Relaxed structures from a DFT study of an N dangling bond (backed by two Si) near the interface of Si3N4 on Si(001)

They can include metastable forms and reference structures, such as a clean host or a free molecule. Learned potentials proposed many of the starting structures, and made any amorphous part.

A periodic cell (H17N72Si163, charge -1), relaxed in r2SCAN:
252
Lattice="11.5491 0 0 0 11.5491 0 0.5542 0.4135 28.1478" pbc="T T T"
N 6.864 3.529 0.03
Si 6.558 8.946 0.029
N 11.404 5.023 0.093
N 6.556 10.635 0.116
H 0.109 5.988 0.269
N 4.038 3.928 0.466
N 4.157 0.218 0.567
Si 9.711 0.458 0.793
Si 9.921 4.557 0.974
Si 9.714 8.471 0.967
Si 2.48 3.454 1.143
Si 5.641 3.796 1.213
Si 2.549 11.515 1.232
Si 2.817 7.722 1.326
Si 5.647 11.411 1.405
Si 5.213 7.833 1.54
Si 9.965 2.368 2.216
Si 2.127 5.661 2.344
Si 9.769 6.39 2.373
Si 5.885 5.808 2.506
Si 9.63 10.206 2.483
Si 5.992 1.913 2.575
Si 2.165 9.636 2.575
Si 2.267 1.801 2.704
Si 5.718 9.677 2.926
Si 8.035 2.16 3.726
Si 0.184 6.055 3.701
Si 0.2 2.146 3.788
Si 7.874 6.05 3.771
Si 0.099 9.882 3.767
Si 3.968 5.771 3.888
Si 7.825 9.848 3.954
Si 4.146 1.928 4.055
Si 3.843 9.734 4.219
Si 0.183 4.107 5.111
Si 7.929 4.078 5.118
Si 0.168 7.925 5.143
Si 0.165 0.222 5.197
Si 7.894 0.269 5.229
Si 7.854 7.886 5.243
Si 4.048 3.926 5.302
Si 3.952 7.701 5.319
Si 4.006 0.121 5.495
Si 9.828 4.059 6.52
Si 9.81 0.179 6.605
Si 2.064 4.031 6.566
Si 6.021 4.031 6.564
Si 2.023 7.848 6.615
Si 5.932 7.838 6.603
Si 9.81 7.86 6.557
Si 2.014 0.202 6.691
Si 6.013 0.186 6.689
Si 9.813 2.151 7.923
Si 9.814 5.949 7.941
Si 5.978 2.147 7.986
Si 2.041 2.153 7.99
Si 2.057 5.933 7.962
Si 5.969 5.932 7.964
Si 2.07 9.767 7.979
Si 5.974 9.755 7.98
Si 9.808 9.768 7.957
Si 4.009 2.156 9.302
Si 7.911 2.15 9.324
Si 7.889 5.949 9.319
Si 11.715 5.935 9.341
Si 4.01 5.958 9.291
Si 7.886 9.739 9.347
Si 4.021 9.775 9.312
Si 11.689 2.152 9.356
Si 11.719 9.746 9.358
Si 4.02 0.186 10.603
Si 7.892 0.184 10.612
Si 11.72 0.175 10.634
Si 4.002 4.073 10.688
Si 7.884 4.068 10.723
Si 11.722 4.065 10.747
Si 4.018 7.847 10.707
Si 7.874 7.819 10.749
Si 11.73 7.819 10.754
Si 5.951 0.221 11.934
Si 2.108 0.201 11.967
Si 9.802 11.67 11.974
Si 2.116 4.084 12.106
Si 5.917 4.091 12.053
Si 9.804 4.08 12.095
Si 2.122 7.831 12.13
Si 5.921 7.83 12.112
Si 9.8 7.787 12.117
Si 5.886 2.129 13.318
Si 9.819 2.065 13.263
Si 2.083 9.853 13.344
Si 5.978 9.87 13.293
Si 2.155 2.103 13.359
Si 9.791 9.76 13.367
Si 2.152 5.934 13.616
Si 5.887 5.916 13.575
Si 9.803 5.923 13.605
Si 7.867 2.033 14.52
Si 11.736 2.023 14.598
Si 4.052 9.997 14.598
Si 7.862 9.725 14.697
Si 11.71 9.774 14.72
Si 4.031 2.193 14.802
Si 7.816 5.868 14.94
Si 11.769 5.931 14.994
Si 4.035 5.942 15.137
Si 7.86 11.732 15.904
Si 4.17 8.219 16.029
Si 11.652 11.723 16.025
Si 4.025 0.273 16.13
Si 7.876 3.752 16.071
Si 11.73 3.793 16.1
Si 7.741 7.873 16.194
Si 11.849 7.982 16.258
Si 4.008 3.814 16.58
H 9.624 9.784 17.122
Si 9.687 0.68 17.278
Si 9.805 3.158 17.28
Si 9.74 8.294 17.299
Si 2.374 8.66 17.415
Si 6.053 11.714 17.38
Si 2.005 11.778 17.407
Si 6.185 3.226 17.64
Si 5.915 8.507 17.616
Si 1.823 3.309 17.738
N 6.144 10.175 18.172
N 2.12 10.242 18.268
N 6.288 1.563 18.443
N 1.637 1.637 18.482
N 2.747 7.408 18.558
N 9.821 4.001 18.868
N 6.669 4.32 18.933
N 1.353 4.52 18.945
H 11.561 7.184 18.936
N 5.676 7.52 18.919
H 6.854 10.155 18.912
N 4.036 5.133 19.437
Si 4.255 6.893 19.418
N 11.14 9.886 19.433
Si 9.934 11.147 19.392
Si 1.35 7.326 19.549
Si 9.832 8.703 19.605
Si 8.235 4.078 19.66
Si 11.347 4.248 19.758
Si 1.251 10.14 19.795
Si 0.786 1.363 20.047
N 8.761 10.072 20.117
N 10.672 0.865 20.217
Si 6.425 1.705 20.202
Si 5.394 4.342 20.168
Si 2.501 4.917 20.254
H 10.05 1.649 20.378
N 7.845 2.617 20.604
N 1.629 8.728 20.568
N 5.125 2.735 20.695
N 0.506 2.917 20.655
N 1.727 6.323 20.832
N 1.592 11.532 20.811
H 6.181 8.722 20.919
H 3.981 10.167 20.892
N 9.32 7.762 20.992
N 8.406 5.045 21.081
N 4.141 7.161 21.227
N 10.958 5.06 21.272
N 5.994 0.573 21.49
Si 2.57 7.703 21.541
H 6.48 5.865 21.562
Si 8.353 9.211 21.585
N 5.805 5.116 21.669
Si 9.601 6.146 21.674
N 6.627 9.222 21.699
N 3.098 4.374 21.813
N 3.995 10.393 21.889
Si 11.253 3.481 22.038
Si 8.305 3.587 21.982
Si 4.893 1.81 22.135
Si 4.295 5.702 22.21
Si 2.663 11.474 22.221
Si 5.71 10.572 22.261
N 3.18 1.576 22.354
N 9.789 2.772 22.38
H 11.599 8.732 22.458
Si 2.51 3.108 22.823
H 11.029 11.559 22.796
N 11.311 7.973 23.063
N 2.404 8.079 23.126
N 0.825 3.036 23.214
N 8.96 9.533 23.23
N 9.289 6.412 23.415
N 7.995 3.802 23.702
N 5.443 2.031 23.808
Si 9.816 8.08 23.823
N 2.104 10.842 23.808
N 10.894 11.516 23.806
N 8.225 0.938 23.852
Si 9.107 2.41 23.895
N 4.22 5.936 23.923
Si 1.105 7.43 23.945
N 6.059 10.816 23.984
N 1.357 5.787 24.101
H 4.44 7.926 24.219
Si 9.228 11.073 24.168
Si 2.672 9.248 24.314
Si 6.588 0.876 24.427
N 3.079 3.52 24.374
H 0.591 5.267 24.517
Si 8.391 5.32 24.467
Si 2.827 5.196 24.741
N 4.304 8.814 24.695
Si 11.986 2.739 24.834
Si 0.801 11.535 24.768
N 7.043 6.292 24.888
Si 5.495 5.631 25.016
N 10.278 2.503 25.069
Si 4.468 2.79 25.059
N 1.412 8.433 25.341
Si 5.56 9.768 25.268
N 1.292 1.481 25.534
N 10.099 8.389 25.554
N 5.242 4.128 25.793
N 11.946 4.075 25.904
N 8.813 10.832 25.851
N 9.114 4.879 26.007
N 11.884 10.714 26.145
N 6.579 1 26.177
Si 10.305 3.715 26.244
N 3.927 1.725 26.31
N 6.987 8.833 26.28
Si 11.663 9.034 26.26
Si 8.823 9.22 26.349
Si 6.77 7.068 26.441
N 2.816 5.327 26.487
N 4.757 10.573 26.513
N 5.196 6.509 26.576
Si 2.308 1.711 26.933
Si 5.04 0.628 26.99
H 4.037 10.032 26.973
Si 8.003 11.933 27.02
Si 4.444 5.052 27.068
Si 1.417 4.568 27.156
H 10.257 3.255 27.631
Si 8.586 5.08 27.674
N 7.793 6.58 27.69
Si 11.997 11.075 27.82
N 9.031 1.324 27.897
N 2.057 3.174 27.939
H 2.984 8.319 28.045
N 11.603 9.249 28.03
N 2.038 11.878 27.992
H 7.754 2.974 28.119
H 8.39 7.309 28.069
N 8.842 8.999 28.062

A periodic cell (H17N72Si163, charge +1), relaxed in r2SCAN:
252
Lattice="11.5491 0 0 0 11.5491 0 0.5542 0.4135 28.1478" pbc="T T T"
N 6.868 3.543 0.019
Si 6.575 8.965 0.038
N 11.408 5.05 0.082
N 6.562 10.654 0.113
H 0.109 6.014 0.269
N 4.046 3.963 0.443
N 4.164 0.243 0.564
Si 9.722 0.467 0.796
Si 9.93 4.569 0.97
Si 9.733 8.477 0.959
Si 2.49 3.481 1.131
Si 5.645 3.811 1.202
Si 2.555 11.535 1.228
Si 2.824 7.726 1.326
Si 5.651 11.426 1.405
Si 5.224 7.837 1.541
Si 9.974 2.374 2.217
Si 2.13 5.665 2.347
Si 9.776 6.391 2.378
Si 5.893 5.808 2.513
Si 9.64 10.205 2.481
Si 5.996 1.926 2.572
Si 2.169 9.643 2.565
Si 2.273 1.818 2.694
Si 5.723 9.682 2.923
Si 8.041 2.153 3.728
Si 0.186 6.04 3.709
Si 0.206 2.138 3.79
Si 7.883 6.034 3.781
Si 0.105 9.87 3.767
Si 3.971 5.759 3.89
Si 7.832 9.834 3.951
Si 4.149 1.921 4.051
Si 3.844 9.723 4.213
Si 0.182 4.089 5.125
Si 7.938 4.058 5.136
Si 0.169 7.911 5.147
Si 0.168 0.207 5.196
Si 7.897 0.253 5.229
Si 7.856 7.872 5.248
Si 4.049 3.912 5.305
Si 3.95 7.688 5.316
Si 4.005 0.108 5.489
Si 9.835 4.021 6.55
Si 9.812 0.15 6.609
Si 2.066 4.004 6.574
Si 6.019 4.004 6.571
Si 2.024 7.824 6.616
Si 5.929 7.815 6.601
Si 9.812 7.834 6.565
Si 2.015 0.176 6.692
Si 6.01 0.159 6.684
Si 2.041 2.12 7.997
Si 5.97 2.112 7.988
Si 9.818 2.098 7.956
Si 2.056 5.908 7.965
Si 5.964 5.906 7.964
Si 9.817 5.923 7.957
Si 2.069 9.739 7.981
Si 5.966 9.728 7.979
Si 9.807 9.74 7.968
Si 4.004 2.107 9.313
Si 7.892 2.099 9.337
Si 4.006 5.922 9.295
Si 7.879 5.914 9.321
Si 4.017 9.736 9.318
Si 7.875 9.702 9.348
Si 11.708 2.087 9.389
Si 11.723 5.897 9.356
Si 11.724 9.706 9.367
Si 4.015 11.682 10.623
Si 7.866 11.679 10.632
Si 3.987 4.03 10.685
Si 7.864 4.025 10.718
Si 4.011 7.807 10.714
Si 0.211 11.652 10.686
Si 11.714 4.016 10.753
Si 7.858 7.782 10.751
Si 11.739 7.784 10.769
Si 5.897 4.029 12.048
Si 5.923 11.699 11.976
Si 9.797 11.651 11.957
Si 2.106 4.004 12.108
Si 9.783 4.042 12.085
Si 5.904 7.778 12.125
Si 9.79 7.756 12.103
Si 2.159 11.643 12.059
Si 2.133 7.775 12.161
Si 9.807 2.034 13.26
Si 5.868 2.074 13.327
Si 9.813 9.742 13.325
Si 2.155 2.034 13.386
Si 5.955 9.789 13.357
Si 2.169 9.727 13.492
Si 2.111 5.857 13.603
Si 5.847 5.851 13.565
Si 9.777 5.893 13.582
Si 7.853 2.015 14.512
Si 11.719 2.001 14.597
Si 7.894 9.76 14.659
Si 11.691 9.77 14.709
Si 4.031 2.088 14.825
Si 7.78 5.8 14.909
Si 4.163 9.823 14.876
Si 11.724 5.88 14.977
Si 3.984 5.756 15.116
Si 7.861 11.731 15.916
Si 11.628 11.712 16.026
Si 7.862 3.724 16.071
Si 11.703 3.768 16.101
Si 7.8 7.859 16.077
Si 11.716 7.952 16.189
Si 4.037 11.765 16.235
Si 4.031 7.854 16.299
Si 3.978 3.716 16.589
H 9.573 9.821 17.117
Si 9.676 0.69 17.297
Si 9.783 3.156 17.288
Si 9.69 8.341 17.335
Si 2.11 8.641 17.399
Si 6.089 11.74 17.433
Si 1.962 11.774 17.423
Si 6.173 8.665 17.53
Si 6.175 3.238 17.637
Si 1.783 3.3 17.745
N 4.908 7.642 17.942
N 2.028 10.216 18.263
N 6.281 10.193 18.29
N 1.591 1.632 18.489
N 6.322 1.591 18.461
N 2.388 7.355 18.526
N 9.787 4.021 18.86
N 6.644 4.377 18.91
N 1.312 4.529 18.939
H 7.064 10.22 18.974
Si 3.948 6.898 19.208
H 11.295 7.155 19.184
N 3.978 5.162 19.355
N 11.075 9.906 19.445
Si 9.883 11.181 19.419
Si 9.772 8.735 19.632
Si 8.21 4.112 19.662
Si 1.131 7.329 19.682
Si 11.307 4.253 19.752
Si 1.187 10.163 19.812
Si 0.751 1.378 20.061
Si 5.35 4.373 20.125
N 8.694 10.105 20.132
N 10.637 0.882 20.249
Si 6.425 1.74 20.217
Si 2.451 4.927 20.245
H 10.023 1.659 20.47
N 7.831 2.662 20.606
N 1.526 8.752 20.6
N 5.111 2.769 20.672
N 0.483 2.937 20.653
H 4.024 10.34 20.836
N 1.567 11.55 20.807
N 1.745 6.349 20.881
N 4.168 7.282 20.986
N 9.255 7.785 20.993
N 8.388 5.082 21.081
H 6.03 8.591 21.215
N 10.944 5.091 21.253
N 5.987 0.606 21.485
H 6.53 5.863 21.516
Si 2.605 7.791 21.488
N 5.775 5.193 21.584
Si 8.318 9.233 21.624
Si 9.59 6.174 21.684
N 3.122 4.404 21.766
N 6.594 9.245 21.757
N 3.984 10.436 21.853
Si 11.249 3.517 22.043
Si 8.306 3.62 21.988
Si 4.885 1.848 22.133
Si 4.287 5.763 22.146
Si 2.652 11.508 22.219
N 3.17 1.615 22.326
Si 5.691 10.62 22.288
N 9.787 2.802 22.372
H 11.606 8.811 22.479
Si 2.515 3.148 22.81
H 11.033 11.587 22.793
N 11.325 8.002 23.022
N 2.464 8.099 23.088
N 0.833 3.08 23.201
N 8.972 9.562 23.228
N 9.311 6.439 23.415
N 7.996 3.837 23.697
N 8.23 0.97 23.848
N 5.446 2.069 23.793
Si 9.841 8.109 23.824
N 2.112 10.866 23.79
N 10.903 11.544 23.803
Si 9.111 2.441 23.897
N 4.239 5.984 23.859
Si 1.133 7.457 23.893
N 6.05 10.868 23.992
N 1.375 5.815 24.06
H 4.461 7.95 24.234
Si 9.238 11.108 24.176
N 3.098 3.565 24.343
Si 2.693 9.276 24.3
Si 6.594 0.92 24.435
H 0.616 5.312 24.515
Si 8.402 5.352 24.474
Si 2.843 5.238 24.716
N 4.326 8.855 24.672
Si 11.998 2.775 24.826
Si 0.812 11.566 24.765
N 7.056 6.334 24.864
Si 4.475 2.828 25.05
Si 5.506 5.678 24.984
N 10.291 2.539 25.057
N 1.424 8.46 25.291
Si 5.576 9.803 25.279
N 1.307 1.514 25.516
N 10.117 8.423 25.542
N 5.245 4.178 25.76
N 8.822 10.861 25.849
N 11.957 4.118 25.884
N 9.121 4.906 26.003
N 11.91 10.734 26.136
N 6.588 1.039 26.179
Si 10.319 3.749 26.239
Si 11.687 9.055 26.246
N 3.937 1.765 26.299
N 6.998 8.866 26.27
Si 8.837 9.247 26.347
Si 6.777 7.103 26.426
N 2.824 5.366 26.459
N 5.196 6.555 26.536
N 4.756 10.61 26.508
Si 2.317 1.743 26.928
Si 8.01 0.411 27.026
Si 5.045 0.664 26.99
Si 4.452 5.096 27.048
H 4.057 10.061 26.992
Si 1.428 4.606 27.143
H 10.277 3.272 27.619
Si 8.587 5.1 27.673
N 7.79 6.599 27.676
Si 12.012 11.092 27.816
N 9.045 1.345 27.899
N 2.067 3.21 27.921
H 2.998 8.311 28.041
N 11.62 9.259 28.014
N 2.048 11.908 27.982
H 7.769 2.99 28.118
H 8.383 7.326 28.066
N 8.858 9.015 28.055

A periodic cell (H17N72Si163, net moment 1 μB), relaxed in r2SCAN:
252
Lattice="11.5491 0 0 0 11.5491 0 0.5542 0.4135 28.1478" pbc="T T T"
N 6.862 3.53 0.032
Si 6.555 8.948 0.027
N 11.405 5.022 0.1
N 6.555 10.638 0.12
H 0.099 5.992 0.259
N 4.035 3.927 0.466
N 4.154 0.219 0.569
Si 9.71 0.456 0.792
Si 9.919 4.557 0.973
Si 9.71 8.471 0.964
Si 2.477 3.453 1.141
Si 5.638 3.797 1.212
Si 2.546 11.517 1.232
Si 2.809 7.723 1.327
Si 5.643 11.412 1.405
Si 5.207 7.835 1.54
Si 9.96 2.368 2.218
Si 2.121 5.661 2.345
Si 9.764 6.391 2.375
Si 5.879 5.809 2.506
Si 9.625 10.204 2.486
Si 5.988 1.915 2.576
Si 2.158 9.635 2.577
Si 2.263 1.803 2.707
Si 5.712 9.676 2.927
Si 8.031 2.161 3.727
Si 0.179 6.054 3.7
Si 0.196 2.147 3.788
Si 7.868 6.05 3.77
Si 0.092 9.883 3.767
Si 3.962 5.771 3.889
Si 7.818 9.85 3.954
Si 4.142 1.93 4.055
Si 3.836 9.737 4.219
Si 0.176 4.109 5.114
Si 7.924 4.079 5.12
Si 0.161 7.926 5.144
Si 0.159 0.224 5.197
Si 7.889 0.271 5.23
Si 7.848 7.886 5.243
Si 4.042 3.927 5.305
Si 3.947 7.7 5.32
Si 4 0.121 5.497
Si 9.823 4.059 6.521
Si 9.804 0.18 6.604
Si 2.058 4.032 6.566
Si 6.016 4.031 6.564
Si 5.927 7.84 6.603
Si 2.016 7.852 6.613
Si 9.804 7.862 6.555
Si 2.007 0.204 6.69
Si 6.008 0.186 6.687
Si 9.807 2.15 7.924
Si 9.808 5.951 7.94
Si 5.972 2.146 7.984
Si 2.034 2.155 7.99
Si 2.051 5.937 7.96
Si 5.963 5.932 7.963
Si 2.064 9.771 7.978
Si 5.968 9.757 7.979
Si 9.802 9.771 7.956
Si 4.003 2.157 9.298
Si 7.904 2.151 9.322
Si 11.708 5.939 9.34
Si 4.004 5.961 9.287
Si 7.884 5.951 9.317
Si 7.881 9.74 9.344
Si 4.015 9.775 9.308
Si 11.683 2.153 9.355
Si 11.711 9.748 9.355
Si 4.013 0.187 10.597
Si 7.885 0.183 10.609
Si 11.716 0.177 10.632
Si 3.995 4.074 10.681
Si 7.876 4.066 10.718
Si 11.716 4.067 10.744
Si 4.012 7.849 10.701
Si 7.868 7.821 10.744
Si 11.726 7.825 10.751
Si 5.942 0.223 11.928
Si 2.105 0.203 11.965
Si 5.91 4.092 12.044
Si 9.795 11.674 11.971
Si 2.111 4.085 12.099
Si 9.796 4.082 12.092
Si 2.119 7.831 12.127
Si 5.913 7.828 12.104
Si 9.795 7.788 12.114
Si 5.876 2.131 13.31
Si 9.811 2.067 13.261
Si 2.075 9.853 13.339
Si 5.973 9.868 13.28
Si 2.147 2.107 13.35
Si 9.789 9.764 13.36
Si 2.145 5.935 13.608
Si 5.881 5.915 13.565
Si 9.799 5.926 13.599
Si 7.854 2.04 14.518
Si 11.732 2.027 14.595
Si 4.05 9.997 14.598
Si 7.851 9.731 14.689
Si 11.706 9.775 14.72
Si 4.022 2.201 14.796
Si 7.808 5.866 14.932
Si 11.766 5.928 14.99
Si 4.03 5.932 15.129
Si 7.864 11.734 15.895
Si 4.161 8.206 16.009
Si 11.642 11.727 16.018
Si 4.021 0.281 16.118
Si 7.873 3.755 16.071
Si 11.725 3.795 16.098
Si 7.744 7.876 16.172
Si 11.841 7.979 16.248
Si 4.003 3.816 16.581
H 9.61 9.787 17.112
Si 9.683 0.685 17.282
Si 9.802 3.164 17.281
Si 9.733 8.299 17.304
Si 2.377 8.661 17.417
Si 6.049 11.723 17.38
Si 2.001 11.783 17.407
Si 6.183 3.231 17.642
Si 5.907 8.51 17.609
Si 1.817 3.312 17.739
N 6.142 10.177 18.152
N 2.111 10.243 18.258
N 6.287 1.565 18.44
N 1.63 1.638 18.476
N 2.743 7.407 18.552
N 9.816 4.004 18.866
N 6.664 4.323 18.932
N 1.348 4.522 18.942
H 11.559 7.185 18.928
N 5.663 7.518 18.898
H 6.795 10.155 18.944
N 4.031 5.13 19.432
Si 4.248 6.887 19.418
N 11.135 9.889 19.427
Si 9.929 11.149 19.397
Si 1.346 7.325 19.548
Si 9.826 8.707 19.61
Si 8.231 4.081 19.661
Si 11.343 4.25 19.759
Si 1.245 10.142 19.796
Si 0.783 1.365 20.05
N 8.757 10.075 20.119
N 10.669 0.87 20.212
Si 6.424 1.706 20.206
Si 5.389 4.339 20.169
Si 2.496 4.915 20.255
H 10.046 1.652 20.386
N 7.843 2.619 20.602
N 1.629 8.729 20.561
N 5.121 2.732 20.691
N 0.505 2.92 20.655
N 1.725 6.324 20.829
N 1.59 11.533 20.807
H 6.169 8.709 20.939
H 3.979 10.174 20.892
N 9.314 7.763 20.989
N 8.403 5.047 21.081
N 4.139 7.161 21.221
N 10.954 5.062 21.271
N 5.991 0.571 21.488
Si 2.568 7.705 21.54
H 6.482 5.859 21.565
Si 8.348 9.212 21.59
N 5.8 5.115 21.666
Si 9.598 6.148 21.676
N 6.623 9.223 21.702
N 3.096 4.374 21.811
N 3.991 10.394 21.889
Si 11.25 3.483 22.04
Si 8.303 3.589 21.983
Si 4.888 1.809 22.136
Si 4.292 5.703 22.211
Si 2.659 11.475 22.224
Si 5.706 10.573 22.266
N 3.175 1.577 22.351
N 9.786 2.771 22.378
H 11.595 8.747 22.474
Si 2.506 3.109 22.825
H 11.026 11.56 22.797
N 11.307 7.972 23.059
N 2.401 8.081 23.123
N 0.822 3.037 23.215
N 8.958 9.534 23.23
N 9.286 6.414 23.414
N 7.993 3.804 23.701
N 5.439 2.032 23.806
Si 9.813 8.08 23.825
N 2.099 10.843 23.807
N 10.89 11.517 23.807
N 8.222 0.94 23.852
Si 9.104 2.411 23.895
N 4.217 5.939 23.922
Si 1.101 7.43 23.943
N 6.055 10.818 23.986
N 1.354 5.787 24.098
H 4.436 7.926 24.224
Si 9.225 11.075 24.169
Si 2.668 9.248 24.314
Si 6.585 0.878 24.428
N 3.077 3.522 24.373
H 0.588 5.268 24.515
Si 8.387 5.323 24.468
Si 2.824 5.197 24.742
N 4.3 8.816 24.695
Si 11.983 2.74 24.835
Si 0.797 11.536 24.769
N 7.04 6.296 24.888
Si 5.492 5.633 25.017
N 10.274 2.505 25.07
Si 4.465 2.791 25.059
N 1.407 8.433 25.338
Si 5.556 9.77 25.27
N 1.288 1.482 25.535
N 10.095 8.391 25.555
N 5.24 4.129 25.792
N 11.942 4.077 25.906
N 8.811 10.834 25.852
N 9.11 4.883 26.007
N 11.883 10.713 26.145
N 6.576 1.002 26.178
Si 10.3 3.719 26.244
N 3.924 1.727 26.31
N 6.984 8.836 26.282
Si 11.66 9.034 26.259
Si 8.82 9.222 26.349
Si 6.766 7.07 26.442
N 2.813 5.328 26.487
N 4.755 10.574 26.517
N 5.193 6.51 26.576
Si 2.305 1.713 26.933
Si 5.037 0.63 26.99
H 4.029 10.036 26.971
Si 8.001 11.935 27.02
Si 4.441 5.053 27.067
Si 1.415 4.569 27.156
H 10.246 3.261 27.632
Si 8.581 5.084 27.673
N 7.787 6.582 27.693
Si 11.996 11.073 27.82
N 9.029 1.324 27.901
N 2.054 3.175 27.94
H 2.977 8.318 28.046
N 11.601 9.247 28.031
N 2.035 11.88 27.994
H 7.751 2.975 28.118
H 8.386 7.312 28.07
N 8.839 9.002 28.063
